Relaxed structures from a DFT study of Al on Hf's site next to interstitial H in HfO2 (P21/c)

They can include metastable forms and reference structures, such as a clean host or a free molecule. Learned potentials proposed many of the starting structures, and made any amorphous part.

A periodic cell (AlHHf47O96), relaxed in HSE06:
145
Lattice="-4.2463 10.3485 -5.2284 4.2463 10.3485 5.2284 11.134 -5.1742 -5.2284" pbc="T T T"
Hf 7.78 7.548 -8.93
O 6.211 6.436 -7.958
O 6.694 3.918 -7.725
O 6.684 9.103 -7.734
O 8.528 1.699 -7.056
O 3.408 6.882 -7.047
O 8.522 6.882 -7.042
Hf 5.107 2.801 -6.764
Hf -0.004 7.985 -6.75
Hf 5.118 7.987 -6.761
Hf 7.334 0.208 -6.327
Hf 2.219 5.397 -6.296
Hf 7.344 5.386 -6.315
Hf 2.237 10.592 -6.329
Hf 7.308 10.612 -6.322
O 9.045 -0.893 -6.034
O 3.928 4.295 -6.013
O 9.053 4.289 -6.014
O -1.203 9.458 -6.019
O 3.927 9.478 -6.027
O 9.032 9.473 -6.018
O 5.778 11.857 -5.474
O 5.762 1.323 -5.353
O 10.903 1.332 -5.354
O 10.893 11.681 -5.352
O 10.906 -3.848 -5.35
O 0.647 6.512 -5.336
O 5.777 6.524 -5.341
O 10.888 6.509 -5.328
O 0.64 11.685 -5.339
O 6.244 3.844 -5.111
O 1.123 9.029 -5.107
O 6.235 9.058 -5.115
O 6.352 14.378 -4.914
O 8.076 0.865 -4.454
O 2.965 11.27 -4.457
O 8.075 6.035 -4.423
O 2.972 6.07 -4.427
O -2.163 11.232 -4.436
O 8.058 11.241 -4.445
Hf 9.795 -0.23 -4.162
Hf 9.777 10.135 -4.153
Hf 4.668 10.168 -4.162
Hf 9.773 4.921 -4.098
Hf 4.676 4.957 -4.143
Hf -0.456 10.132 -4.139
Hf 4.725 15.304 -4.081
Hf 9.796 15.315 -4.147
Hf 6.906 2.364 -3.712
Hf 12.019 2.377 -3.691
Hf 12.019 7.527 -3.689
Hf 1.773 7.557 -3.698
Hf 6.899 7.554 -3.713
Hf 1.749 12.717 -3.672
Hf 12.023 12.723 -3.705
Hf 6.885 12.767 -3.746
O 8.608 -1.695 -3.403
O 8.637 3.393 -3.415
O 3.492 3.47 -3.406
O -1.641 8.643 -3.405
O 8.605 8.636 -3.408
O 3.485 8.685 -3.408
O -1.639 13.817 -3.406
O 3.473 13.827 -3.408
O 8.63 13.821 -3.401
O 10.41 1.251 -2.767
O 5.331 11.618 -2.769
O 5.348 1.264 -2.726
O 0.208 6.43 -2.731
O 5.329 6.44 -2.728
O 10.457 6.38 -2.718
O 0.188 11.599 -2.717
O 10.454 11.599 -2.738
O 5.346 16.779 -2.717
O 5.804 -1.248 -2.497
O 0.672 3.911 -2.492
O 5.812 3.925 -2.495
O 0.672 9.088 -2.482
O 5.811 9.094 -2.503
O 10.916 9.074 -2.499
O 0.669 14.262 -2.491
O 10.833 3.795 -2.391
O 5.774 14.263 -2.433
Al 9.377 2.558 -1.865
O 2.529 1.699 -1.824
O 7.709 1.706 -1.838
O 12.79 1.682 -1.85
O 7.676 6.817 -1.846
O 2.529 6.882 -1.828
O 12.765 6.853 -1.826
O 2.516 12.038 -1.825
O 7.644 12.06 -1.832
O 2.543 17.205 -1.843
Hf -0.915 2.781 -1.533
Hf 4.231 2.8 -1.526
Hf -0.904 7.975 -1.522
Hf 4.226 8.002 -1.534
Hf 9.366 7.966 -1.523
Hf 4.223 13.146 -1.516
Hf -0.91 13.159 -1.506
Hf 1.334 0.21 -1.089
Hf 11.542 5.322 -1.066
Hf 1.333 5.39 -1.093
Hf 6.42 5.422 -1.109
Hf 1.314 10.567 -1.069
Hf 6.475 10.574 -1.106
Hf 1.334 15.737 -1.084
O 8.204 4.064 -0.805
O 3.055 4.294 -0.793
O 13.295 4.274 -0.788
O 8.167 9.446 -0.794
O 3.033 9.463 -0.785
O 3.038 14.63 -0.783
H 7.706 3.28 -0.537
O 4.897 6.5 -0.136
O 9.986 6.509 -0.113
O 4.898 11.673 -0.13
O 0.235 3.839 0.111
O 5.39 3.845 0.112
O 5.362 9.009 0.111
O 10.491 9.015 0.112
O 0.225 14.198 0.122
O 5.357 14.194 0.14
O 0.241 19.368 0.11
O 0.229 9.03 0.157
O 7.237 6.042 0.73
O 2.083 6.061 0.787
O 12.371 6.104 0.776
O 2.092 11.239 0.787
O 7.214 11.23 0.787
O 2.082 16.413 0.786
Hf 3.783 4.957 1.09
Hf 3.797 10.128 1.085
Hf 8.925 10.131 1.084
Hf 3.788 15.302 1.098
Hf 6.044 7.53 1.515
Hf 11.16 7.544 1.519
Hf 6.023 12.719 1.527
O 7.74 8.639 1.82
O 2.587 8.662 1.829
O 2.595 13.814 1.821
O 4.463 6.429 2.483
O 4.456 11.598 2.491
O 4.928 9.081 2.723
Hf 3.354 7.978 3.695

A periodic cell (AlHHf47O96, charge -2), relaxed in HSE06:
145
Lattice="-4.2463 10.3485 -5.2284 4.2463 10.3485 5.2284 11.134 -5.1742 -5.2284" pbc="T T T"
Hf 7.797 7.539 -8.934
O 6.223 6.467 -7.944
O 6.66 3.951 -7.709
O 6.704 9.115 -7.703
O 8.713 6.73 -7.212
O 8.532 1.702 -7.047
O 3.414 6.878 -7.026
Hf 5.097 2.82 -6.761
Hf -0.008 7.974 -6.753
Hf 5.182 7.988 -6.648
Hf 7.332 0.21 -6.313
Hf 2.222 5.39 -6.31
Hf 7.328 5.546 -6.255
Hf 2.233 10.564 -6.326
Hf 7.297 10.57 -6.278
O 9.049 -0.891 -6.01
O 3.874 4.239 -5.995
O 9.034 4.306 -6.008
O -1.211 9.446 -6.018
O 9.035 9.438 -6.021
O 3.9 9.478 -6.017
H 7.181 7.57 -5.882
O 5.77 1.327 -5.358
O 10.9 1.34 -5.353
O 0.642 6.513 -5.357
O 10.901 6.516 -5.352
O 0.655 11.674 -5.356
O 5.758 11.73 -5.373
O 10.901 -3.841 -5.339
O 5.522 6.415 -5.27
O 10.902 11.679 -5.346
O 6.22 3.839 -5.104
O 1.111 9.03 -5.109
O 6.03 9.206 -4.933
O 3.004 11.233 -4.457
O -2.136 11.264 -4.503
O 8.086 0.877 -4.438
O 2.909 6.023 -4.402
O 8.042 6.001 -4.37
O 8.109 11.244 -4.449
Al 4.499 10.165 -4.312
Hf 9.798 10.123 -4.152
Hf 9.799 -0.224 -4.125
Hf 4.661 4.942 -4.107
Hf 9.779 4.958 -4.144
Hf -0.453 10.141 -4.144
Hf 9.793 15.298 -4.108
Hf 6.842 7.612 -3.775
Hf 6.896 2.378 -3.718
Hf 12.018 2.368 -3.701
Hf 1.855 7.602 -3.697
Hf 12.032 7.553 -3.702
Hf 1.814 12.697 -3.729
Hf 6.841 12.658 -3.708
Hf 12.021 12.73 -3.686
O 8.637 -1.699 -3.365
O 3.465 3.436 -3.392
O 8.622 3.45 -3.421
O 8.618 8.631 -3.439
O -1.655 8.668 -3.397
O 3.574 8.746 -3.423
O 3.495 13.823 -3.411
O 8.585 13.819 -3.404
O -1.644 13.853 -3.419
O 5.305 11.455 -2.808
O 0.246 11.61 -2.758
O 5.326 1.255 -2.749
O 10.451 1.26 -2.74
O 5.319 6.407 -2.706
O 10.475 6.43 -2.739
O 0.226 6.459 -2.739
O 10.46 11.605 -2.736
O 5.344 16.77 -2.733
O 5.799 -1.263 -2.497
O 0.678 3.931 -2.495
O 5.801 3.901 -2.489
O 10.93 3.921 -2.493
O 0.675 9.105 -2.494
O 10.929 9.091 -2.504
O 5.798 14.234 -2.495
O 0.687 14.273 -2.506
O 5.963 8.923 -2.319
O 7.688 6.837 -1.851
O 2.521 1.684 -1.837
O 7.638 1.72 -1.835
O 12.762 1.69 -1.821
O 2.547 6.911 -1.84
O 12.788 6.878 -1.823
O 7.63 12.027 -1.844
O 2.522 12.059 -1.825
O 2.529 17.217 -1.828
Hf 4.283 8.023 -1.55
Hf -0.882 13.155 -1.558
Hf -0.887 2.816 -1.524
Hf 4.23 2.793 -1.528
Hf 9.355 2.808 -1.523
Hf -0.908 8.005 -1.521
Hf 9.342 7.958 -1.545
Hf 4.24 13.124 -1.539
Hf 1.329 0.214 -1.092
Hf 1.345 5.425 -1.108
Hf 6.469 5.412 -1.108
Hf 11.588 5.393 -1.08
Hf 6.45 10.521 -1.135
Hf 1.341 10.571 -1.092
Hf 1.345 15.733 -1.086
O 3.049 4.303 -0.808
O 8.17 4.289 -0.789
O 13.298 4.29 -0.776
O 3.037 9.468 -0.774
O 8.208 9.468 -0.797
O 3.053 14.629 -0.793
O 4.907 6.517 -0.11
O 10.027 6.509 -0.118
O 4.889 11.667 -0.137
O 5.362 3.839 0.114
O 0.242 3.854 0.118
O 10.496 3.864 0.124
O 0.236 9.023 0.119
O 10.514 9.019 0.127
O 0.248 14.202 0.113
O 5.352 14.181 0.119
O 0.23 19.369 0.134
O 5.342 9.034 0.168
O 2.096 6.084 0.771
O 7.219 6.068 0.785
O 12.348 6.07 0.798
O 2.085 11.249 0.788
O 7.205 11.217 0.778
O 2.089 16.422 0.792
Hf 3.808 4.968 1.073
Hf 8.93 4.962 1.083
Hf 3.782 10.128 1.095
Hf 8.92 10.129 1.076
Hf 3.815 15.327 1.088
Hf 6.018 7.545 1.528
Hf 6.023 12.699 1.507
Hf 11.183 7.558 1.557
O 7.729 8.644 1.821
O 2.586 8.654 1.842
O 2.607 13.839 1.829
O 4.447 6.432 2.501
O 4.446 11.607 2.493
O 4.908 9.081 2.751
Hf 3.336 7.971 3.714

A periodic cell (AlHHf47O96), relaxed in DD-r2SCAN (22% exact exchange):
145
Lattice="-4.2408 10.328 -5.2028 4.2408 10.328 5.2028 11.0645 -5.164 -5.2028" pbc="T T T"
Hf 7.715 7.538 -8.886
O 6.152 6.422 -7.913
O 6.645 3.913 -7.692
O 6.636 9.088 -7.7
O 8.452 1.716 -7.002
O 3.357 6.888 -6.994
O 8.446 6.889 -6.99
Hf 5.064 2.792 -6.73
Hf -0.021 7.967 -6.716
Hf 5.076 7.969 -6.726
Hf 7.279 0.206 -6.295
Hf 2.188 5.384 -6.263
Hf 7.289 5.373 -6.284
Hf 2.207 10.569 -6.297
Hf 7.252 10.588 -6.291
O 8.999 -0.87 -6.02
O 3.905 4.306 -6
O 9.005 4.301 -6
O -1.2 9.458 -6.005
O 3.905 9.478 -6.014
O 8.983 9.474 -6.005
O 5.723 11.83 -5.435
O 10.831 -3.838 -5.317
O 5.712 1.323 -5.321
O 10.828 1.333 -5.319
O 0.622 6.502 -5.304
O 5.726 6.512 -5.31
O 10.812 6.498 -5.295
O 0.615 11.665 -5.306
O 10.819 11.66 -5.319
O 6.205 3.834 -5.091
O 1.11 9.011 -5.086
O 6.197 9.035 -5.095
O 6.31 14.344 -4.897
O 8.011 0.846 -4.415
O 2.932 6.04 -4.387
O 8.01 6.005 -4.385
O -2.179 11.191 -4.396
O 2.925 11.23 -4.417
O 7.992 11.2 -4.404
Hf 9.737 -0.224 -4.139
Hf 9.715 4.916 -4.077
Hf 4.644 4.952 -4.122
Hf -0.463 10.116 -4.116
Hf 9.719 10.12 -4.131
Hf 4.638 10.155 -4.144
Hf 4.692 15.275 -4.06
Hf 9.738 15.288 -4.125
Hf 6.859 2.363 -3.693
Hf 11.946 2.376 -3.669
Hf 1.754 7.547 -3.679
Hf 6.853 7.543 -3.696
Hf 11.949 7.518 -3.67
Hf 1.728 12.696 -3.653
Hf 6.838 12.745 -3.725
Hf 11.952 12.702 -3.686
O 8.57 -1.709 -3.402
O 3.479 3.445 -3.405
O 8.596 3.372 -3.413
O -1.629 8.607 -3.404
O 8.568 8.6 -3.408
O 3.473 8.651 -3.407
O -1.627 13.77 -3.406
O 3.457 13.784 -3.403
O 8.59 13.775 -3.4
O 10.344 1.249 -2.743
O 5.307 1.261 -2.706
O 0.193 6.417 -2.71
O 5.29 6.427 -2.709
O 10.393 6.367 -2.7
O 0.173 11.576 -2.697
O 5.29 11.594 -2.745
O 10.389 11.576 -2.719
O 5.306 16.743 -2.697
O 5.776 -1.243 -2.488
O 0.669 3.907 -2.484
O 5.784 3.92 -2.486
O 0.669 9.073 -2.473
O 5.784 9.079 -2.495
O 10.863 9.06 -2.49
O 0.664 14.238 -2.482
O 10.775 3.79 -2.381
O 5.746 14.236 -2.425
O 2.498 1.717 -1.795
O 7.657 1.718 -1.816
O 12.711 1.698 -1.822
Al 9.32 2.556 -1.85
O 7.624 6.818 -1.823
O 2.499 6.889 -1.801
O 12.684 6.861 -1.798
O 2.485 12.034 -1.796
O 7.588 12.055 -1.804
O 2.513 17.189 -1.817
Hf -0.912 2.774 -1.523
Hf 4.208 2.792 -1.517
Hf 9.319 7.948 -1.515
Hf -0.901 7.957 -1.513
Hf 4.203 7.985 -1.526
Hf -0.909 13.13 -1.497
Hf 4.2 13.117 -1.506
Hf 1.323 0.207 -1.082
Hf 11.483 5.311 -1.062
Hf 1.322 5.378 -1.085
Hf 6.384 5.41 -1.102
Hf 1.303 10.543 -1.062
Hf 6.438 10.55 -1.099
Hf 1.323 15.703 -1.077
O 8.172 4.065 -0.812
O 3.053 4.306 -0.804
O 13.242 4.285 -0.8
O 8.138 9.444 -0.805
O 3.03 9.464 -0.796
O 3.035 14.621 -0.793
H 7.666 3.291 -0.539
O 4.867 6.49 -0.129
O 9.932 6.496 -0.107
O 4.868 11.652 -0.121
O 0.241 3.831 0.106
O 5.371 3.836 0.108
O 5.344 8.99 0.106
O 10.447 8.995 0.108
O 0.231 14.168 0.118
O 5.339 14.165 0.136
O 0.247 19.328 0.105
O 0.234 9.011 0.153
O 7.194 6.015 0.741
O 2.061 6.031 0.803
O 12.301 6.076 0.79
O 2.07 11.198 0.802
O 7.168 11.189 0.802
O 2.061 16.362 0.801
Hf 3.77 4.951 1.087
Hf 3.784 10.112 1.081
Hf 8.887 10.115 1.08
Hf 3.775 15.277 1.095
Hf 6.018 7.52 1.508
Hf 11.108 7.534 1.513
Hf 5.997 12.697 1.521
O 2.593 8.627 1.805
O 7.722 8.604 1.796
O 2.603 13.769 1.796
O 4.443 6.416 2.477
O 4.435 11.574 2.486
O 4.92 9.066 2.705
Hf 3.351 7.96 3.678

A periodic cell (AlHHf47O96, charge -2), relaxed in DD-r2SCAN (22% exact exchange):
145
Lattice="-4.2408 10.328 -5.2028 4.2408 10.328 5.2028 11.0645 -5.164 -5.2028" pbc="T T T"
Hf 7.729 7.523 -8.89
O 6.163 6.452 -7.894
O 6.612 3.944 -7.673
O 6.654 9.089 -7.664
O 8.649 6.714 -7.175
O 8.455 1.712 -6.997
O 3.359 6.884 -6.974
Hf 5.053 2.81 -6.725
Hf -0.028 7.954 -6.72
Hf 5.129 7.969 -6.615
Hf 7.275 0.204 -6.282
Hf 2.187 5.375 -6.278
Hf 2.195 10.54 -6.296
Hf 7.275 5.527 -6.219
Hf 7.236 10.538 -6.241
O 8.998 -0.873 -5.995
O 3.848 4.249 -5.981
O 8.98 4.305 -5.985
O -1.212 9.443 -6.006
O 8.981 9.431 -6.006
O 3.873 9.48 -6.01
H 7.156 7.547 -5.819
O 10.821 -3.834 -5.305
O 5.719 1.325 -5.325
O 10.821 1.335 -5.317
O 0.616 6.503 -5.323
O 10.823 6.501 -5.32
O 0.625 11.652 -5.325
O 5.687 11.693 -5.328
O 10.825 11.654 -5.314
O 5.473 6.408 -5.242
O 6.179 3.83 -5.084
O 1.094 9.011 -5.089
O 5.987 9.186 -4.916
O -2.153 11.224 -4.472
O 8.019 0.854 -4.397
O 2.868 5.993 -4.363
O 2.963 11.197 -4.424
O 8.04 11.202 -4.409
O 7.972 5.959 -4.324
Al 4.471 10.161 -4.305
Hf 9.739 -0.224 -4.103
Hf 4.624 4.934 -4.085
Hf 9.719 4.946 -4.119
Hf -0.465 10.123 -4.123
Hf 9.738 10.103 -4.13
Hf 9.735 15.27 -4.085
Hf 6.798 7.595 -3.76
Hf 6.849 2.376 -3.7
Hf 11.944 2.363 -3.678
Hf 11.958 7.539 -3.683
Hf 1.836 7.592 -3.679
Hf 6.794 12.635 -3.685
Hf 1.79 12.674 -3.711
Hf 11.947 12.706 -3.667
O 8.596 -1.718 -3.366
O 3.45 3.408 -3.394
O 8.584 3.417 -3.417
O -1.648 8.635 -3.392
O 8.579 8.592 -3.437
O 3.556 8.721 -3.425
O -1.636 13.808 -3.417
O 3.48 13.775 -3.409
O 8.545 13.771 -3.401
O 5.261 11.436 -2.781
O 5.282 1.25 -2.729
O 10.383 1.249 -2.714
O 0.208 6.443 -2.719
O 5.278 6.392 -2.689
O 10.409 6.413 -2.718
O 0.232 11.583 -2.74
O 10.392 11.578 -2.716
O 5.301 16.734 -2.714
O 5.766 -1.259 -2.49
O 0.672 3.922 -2.487
O 5.769 3.894 -2.482
O 10.873 3.911 -2.483
O 0.668 9.086 -2.486
O 10.874 9.073 -2.495
O 0.681 14.243 -2.498
O 5.767 14.209 -2.487
O 5.932 8.909 -2.316
O 2.486 1.699 -1.811
O 7.576 1.734 -1.809
O 12.678 1.7 -1.791
O 7.633 6.837 -1.823
O 2.517 6.914 -1.817
O 12.705 6.88 -1.796
O 7.573 12.021 -1.815
O 2.49 12.05 -1.799
O 2.496 17.199 -1.803
Hf -0.881 13.122 -1.551
Hf -0.887 2.805 -1.515
Hf 4.204 2.783 -1.52
Hf 9.302 2.793 -1.511
Hf 9.292 7.938 -1.536
Hf -0.907 7.982 -1.511
Hf 4.259 8.006 -1.546
Hf 4.216 13.09 -1.531
Hf 1.314 0.208 -1.088
Hf 1.332 5.41 -1.102
Hf 6.43 5.396 -1.103
Hf 11.526 5.375 -1.074
Hf 1.328 10.544 -1.085
Hf 6.411 10.496 -1.127
Hf 1.333 15.696 -1.08
O 3.043 4.312 -0.822
O 8.139 4.295 -0.8
O 13.243 4.297 -0.786
O 3.03 9.463 -0.783
O 8.177 9.467 -0.81
O 3.047 14.616 -0.805
O 4.875 6.507 -0.106
O 9.97 6.494 -0.111
O 4.855 11.644 -0.126
O 0.246 3.843 0.114
O 5.34 3.828 0.109
O 10.449 3.846 0.119
O 0.24 9 0.115
O 10.466 8.995 0.122
O 5.331 14.15 0.114
O 0.251 14.168 0.108
O 0.234 19.326 0.129
O 5.321 9.013 0.161
O 7.169 6.033 0.8
O 12.274 6.036 0.813
O 2.074 6.054 0.782
O 2.061 11.205 0.803
O 7.157 11.174 0.793
O 2.068 16.371 0.804
Hf 3.792 4.96 1.068
Hf 8.889 4.952 1.08
Hf 3.766 10.108 1.091
Hf 8.878 10.11 1.071
Hf 3.799 15.299 1.084
Hf 5.988 7.531 1.52
Hf 11.127 7.543 1.548
Hf 5.993 12.676 1.501
O 2.588 8.617 1.821
O 7.708 8.605 1.795
O 2.61 13.792 1.805
O 4.423 6.415 2.494
O 4.421 11.579 2.489
O 4.896 9.061 2.732
Hf 3.329 7.948 3.698

A periodic cell (AlHHf47O96), relaxed in r2SCAN:
145
Lattice="-4.2421 10.3633 -5.2226 4.2421 10.3633 5.2226 11.0983 -5.1817 -5.2226" pbc="T T T"
Hf 7.745 7.559 -8.922
O 6.176 6.444 -7.946
O 6.677 3.927 -7.719
O 6.667 9.121 -7.727
O 8.485 1.722 -7.028
O 3.379 6.913 -7.019
O 8.479 6.913 -7.015
Hf 5.089 2.807 -6.754
Hf 5.1 8.002 -6.75
Hf -0.008 7.999 -6.739
Hf 7.305 0.212 -6.322
Hf 2.203 5.408 -6.289
Hf 7.314 5.397 -6.311
Hf 2.22 10.61 -6.323
Hf 7.277 10.63 -6.316
O 9.028 -0.872 -6.045
O 3.922 4.321 -6.025
O 9.034 4.316 -6.026
O -1.195 9.491 -6.031
O 3.922 9.51 -6.038
O 9.013 9.507 -6.03
O 5.745 11.877 -5.457
O 10.862 -3.85 -5.34
O 5.729 1.327 -5.345
O 10.858 1.339 -5.342
O 0.629 6.525 -5.326
O 5.745 6.535 -5.332
O 10.843 6.521 -5.319
O 0.621 11.705 -5.329
O 10.849 11.701 -5.343
O 6.23 3.847 -5.109
O 1.124 9.04 -5.102
O 6.223 9.067 -5.112
O 6.338 14.394 -4.914
O 8.038 0.85 -4.431
O 8.037 6.027 -4.402
O 2.947 6.061 -4.402
O -2.175 11.229 -4.41
O 8.02 11.238 -4.419
O 2.942 11.269 -4.433
Hf 9.768 -0.228 -4.153
Hf 4.656 10.182 -4.156
Hf 9.744 4.928 -4.091
Hf 4.663 4.963 -4.136
Hf -0.456 10.145 -4.13
Hf 9.75 10.149 -4.145
Hf 4.713 15.323 -4.073
Hf 9.77 15.336 -4.139
Hf 6.876 2.365 -3.711
Hf 11.979 2.379 -3.685
Hf 11.981 7.538 -3.686
Hf 1.761 7.568 -3.694
Hf 6.873 7.564 -3.711
Hf 1.736 12.734 -3.669
Hf 11.984 12.74 -3.702
Hf 6.859 12.784 -3.741
O 8.593 -1.714 -3.417
O 8.614 3.387 -3.427
O 3.49 3.457 -3.42
O -1.628 8.636 -3.42
O 8.591 8.629 -3.423
O 3.484 8.68 -3.421
O -1.627 13.818 -3.421
O 3.471 13.831 -3.419
O 8.615 13.822 -3.416
O 10.368 1.254 -2.754
O 5.304 11.632 -2.758
O 5.317 1.264 -2.72
O 0.194 6.438 -2.722
O 5.302 6.448 -2.722
O 10.418 6.388 -2.713
O 0.175 11.614 -2.71
O 10.414 11.615 -2.732
O 5.32 16.801 -2.709
O 5.797 -1.247 -2.495
O 0.678 3.921 -2.491
O 5.804 3.934 -2.495
O 0.678 9.104 -2.479
O 5.804 9.11 -2.502
O 10.895 9.092 -2.498
O 0.673 14.287 -2.49
O 10.804 3.804 -2.386
O 5.767 14.285 -2.432
Al 9.34 2.572 -1.851
O 2.507 1.723 -1.8
O 7.675 1.719 -1.825
O 12.744 1.705 -1.826
O 7.647 6.84 -1.828
O 2.509 6.912 -1.805
O 12.717 6.885 -1.803
O 2.495 12.075 -1.802
O 7.611 12.095 -1.809
O 2.524 17.248 -1.822
Hf -0.91 2.788 -1.527
Hf 4.222 2.807 -1.521
Hf -0.899 7.989 -1.516
Hf 4.217 8.017 -1.529
Hf 9.345 7.98 -1.519
Hf -0.907 13.181 -1.501
Hf 4.213 13.167 -1.509
Hf 1.326 0.213 -1.089
Hf 11.51 5.333 -1.068
Hf 1.325 5.401 -1.091
Hf 6.399 5.433 -1.11
Hf 1.306 10.585 -1.067
Hf 6.453 10.591 -1.105
Hf 1.326 15.761 -1.084
O 8.195 4.073 -0.815
O 3.059 4.32 -0.81
O 13.272 4.301 -0.806
O 3.036 9.497 -0.801
O 8.156 9.475 -0.81
O 3.041 14.671 -0.798
H 7.677 3.307 -0.519
O 4.876 6.511 -0.133
O 9.952 6.519 -0.11
O 4.876 11.692 -0.124
O 0.245 3.844 0.109
O 5.387 3.848 0.11
O 5.359 9.019 0.11
O 10.474 9.025 0.11
O 0.235 14.217 0.121
O 5.354 14.213 0.139
O 0.252 19.394 0.107
O 0.238 9.042 0.157
O 7.211 6.035 0.745
O 2.066 6.051 0.809
O 12.331 6.097 0.796
O 2.076 11.236 0.807
O 7.185 11.226 0.807
O 2.066 16.418 0.806
Hf 3.778 4.963 1.092
Hf 3.793 10.141 1.087
Hf 8.907 10.144 1.086
Hf 3.784 15.323 1.101
Hf 6.029 7.538 1.512
Hf 11.131 7.554 1.517
Hf 6.006 12.736 1.525
O 7.735 8.632 1.8
O 2.594 8.656 1.81
O 2.604 13.815 1.801
O 4.446 6.437 2.483
O 4.438 11.613 2.493
O 4.931 9.098 2.718
Hf 3.355 7.992 3.694

A periodic cell (AlHHf47O96, charge -2), relaxed in r2SCAN:
145
Lattice="-4.2421 10.3633 -5.2226 4.2421 10.3633 5.2226 11.0983 -5.1817 -5.2226" pbc="T T T"
Hf 7.76 7.543 -8.927
O 6.186 6.474 -7.927
O 6.642 3.959 -7.699
O 6.686 9.12 -7.691
O 8.679 6.743 -7.197
O 8.487 1.719 -7.02
O 3.379 6.907 -6.998
Hf 5.077 2.824 -6.749
Hf -0.015 7.985 -6.744
Hf 5.155 8.001 -6.638
Hf 7.3 0.21 -6.308
Hf 2.202 5.399 -6.303
Hf 2.209 10.58 -6.323
Hf 7.263 10.58 -6.269
Hf 7.3 5.551 -6.244
O 9.026 -0.876 -6.02
O 3.865 4.264 -6.007
O 9.01 4.322 -6.012
O -1.207 9.475 -6.032
O 3.891 9.513 -6.032
O 9.008 9.462 -6.03
H 7.173 7.57 -5.842
O 5.704 11.733 -5.351
O 10.851 -3.847 -5.329
O 5.737 1.33 -5.348
O 10.851 1.341 -5.34
O 5.487 6.429 -5.263
O 0.622 6.525 -5.345
O 10.854 6.524 -5.343
O 0.63 11.692 -5.349
O 10.854 11.694 -5.337
O 6.205 3.842 -5.101
O 1.108 9.041 -5.106
O 6.013 9.217 -4.931
O -2.15 11.259 -4.484
O 8.046 0.857 -4.412
O 2.883 6.012 -4.377
O 2.975 11.236 -4.439
O 8.067 11.241 -4.425
O 8 5.983 -4.341
Al 4.493 10.2 -4.314
Hf 9.769 -0.23 -4.117
Hf 4.644 4.946 -4.098
Hf 9.75 4.959 -4.134
Hf 9.768 10.132 -4.143
Hf -0.456 10.151 -4.137
Hf 9.765 15.317 -4.098
Hf 6.816 7.618 -3.775
Hf 6.869 2.378 -3.716
Hf 11.975 2.366 -3.695
Hf 1.848 7.614 -3.694
Hf 11.99 7.56 -3.699
Hf 1.797 12.712 -3.728
Hf 6.815 12.674 -3.701
Hf 11.979 12.744 -3.682
O 8.602 8.621 -3.452
O 8.619 -1.724 -3.38
O 3.462 3.419 -3.409
O 8.607 3.429 -3.433
O -1.648 8.664 -3.408
O 3.568 8.749 -3.437
O 3.492 13.822 -3.424
O 8.569 13.818 -3.416
O -1.636 13.854 -3.434
O 5.276 11.464 -2.801
O 0.233 11.622 -2.753
O 5.296 1.253 -2.743
O 10.409 1.252 -2.727
O 5.292 6.413 -2.701
O 10.434 6.434 -2.732
O 0.209 6.465 -2.731
O 10.416 11.617 -2.729
O 5.314 16.789 -2.727
O 5.786 -1.264 -2.497
O 0.681 3.937 -2.494
O 5.791 3.908 -2.489
O 10.905 3.926 -2.491
O 0.676 9.118 -2.493
O 10.906 9.105 -2.503
O 0.69 14.294 -2.505
O 5.787 14.256 -2.494
O 5.953 8.938 -2.322
O 2.496 1.706 -1.815
O 7.6 1.74 -1.815
O 12.713 1.706 -1.797
O 2.527 6.937 -1.821
O 7.656 6.86 -1.827
O 12.739 6.904 -1.801
O 2.502 12.09 -1.805
O 7.594 12.062 -1.821
O 2.506 17.258 -1.807
Hf -0.879 13.173 -1.555
Hf -0.885 2.82 -1.519
Hf 4.217 2.799 -1.525
Hf 9.328 2.809 -1.516
Hf -0.906 8.015 -1.515
Hf 4.272 8.038 -1.549
Hf 9.318 7.969 -1.539
Hf 4.228 13.143 -1.534
Hf 1.318 0.214 -1.094
Hf 1.335 5.434 -1.108
Hf 6.445 5.419 -1.108
Hf 11.552 5.399 -1.08
Hf 6.426 10.535 -1.134
Hf 1.331 10.585 -1.091
Hf 1.335 15.756 -1.086
O 3.05 4.327 -0.827
O 8.157 4.309 -0.805
O 13.272 4.312 -0.791
O 3.037 9.497 -0.788
O 8.197 9.5 -0.815
O 3.053 14.666 -0.809
O 4.883 6.53 -0.108
O 9.991 6.516 -0.114
O 4.864 11.685 -0.133
O 5.356 3.841 0.111
O 0.25 3.856 0.117
O 10.477 3.857 0.122
O 0.244 9.031 0.118
O 10.494 9.024 0.124
O 0.255 14.217 0.111
O 5.345 14.198 0.117
O 0.237 19.392 0.132
O 5.337 9.044 0.164
O 2.079 6.074 0.788
O 7.187 6.053 0.806
O 12.303 6.056 0.819
O 2.067 11.245 0.807
O 7.174 11.212 0.798
O 2.073 16.427 0.809
Hf 3.801 4.973 1.074
Hf 8.91 4.963 1.086
Hf 3.774 10.138 1.097
Hf 8.899 10.139 1.077
Hf 3.809 15.347 1.091
Hf 5.998 7.551 1.524
Hf 6.003 12.714 1.504
Hf 11.148 7.563 1.552
O 2.589 8.646 1.825
O 7.721 8.634 1.799
O 2.611 13.84 1.81
O 4.426 6.437 2.501
O 4.424 11.619 2.495
O 4.906 9.093 2.745
Hf 3.333 7.981 3.714
